Relaxed structures: Pm-3m SmRh(110) on Pnma NiSi(001)

1 cell of SmRh(110) on 1 of NiSi(001), with [001] along [010]; the film is strained by +4.2% and −4.0% in the plane and −0.2% along its normal. The learned potential PET-MAD placed the film on the substrate, for up to three pairs of terminations. DFT then relaxed up to 6 Å on each side of the interface, with the rest of the substrate held and the rest of the film rigid, and the same atoms of each slab alone.

The interface (10 Ni, 5 Rh, 10 Si and 5 Sm atoms), relaxed in r2SCAN+rVV10:
30
Lattice="3.3285 0 0 0 5.109 0 0 0 38.4" pbc="T T F"
Si 2.498 0.936 7.371
Ni 0.832 2.421 7.787
Ni 0.833 5.022 8.45
Si 2.496 3.463 8.925
Si 0.832 1.612 9.942
Ni 2.496 0.024 10.497
Ni 2.496 2.599 11.158
Si 0.833 4.193 11.755
Si 2.496 0.914 12.669
Ni 0.832 2.513 13.258
Ni 0.832 5.068 13.94
Si 2.496 3.469 14.529
Si 0.83 1.633 15.462
Ni 2.494 0.03 16.044
Ni 2.493 2.58 16.714
Si 0.829 4.149 17.297
Si 2.491 0.933 18.276
Ni 0.827 2.488 18.873
Ni 0.826 5.032 19.407
Si 2.49 3.642 19.993
Sm 2.489 1.151 21.607
Rh 0.825 3.589 21.694
Rh 0.824 1.402 24.035
Sm 2.488 3.921 24.172
Sm 2.488 1.443 26.551
Rh 0.824 3.998 26.551
Sm 2.491 3.995 28.901
Rh 0.824 1.439 28.978
Rh 0.826 3.985 31.09
Sm 2.49 1.44 31.264

The strained slab of Pm-3m SmRh(110) alone (5 Rh and 5 Sm atoms), relaxed in r2SCAN+rVV10:
10
Lattice="3.3285 0 0 0 5.109 0 0 0 23.04" pbc="T T F"
Sm 2.483 1.313 6.597
Rh 0.819 3.816 6.841
Rh 0.82 1.302 8.961
Sm 2.484 3.858 9.08
Sm 2.485 1.302 11.522
Rh 0.82 3.857 11.522
Rh 0.821 1.299 13.948
Sm 2.488 3.854 13.871
Rh 0.823 3.844 16.061
Sm 2.486 1.299 16.234
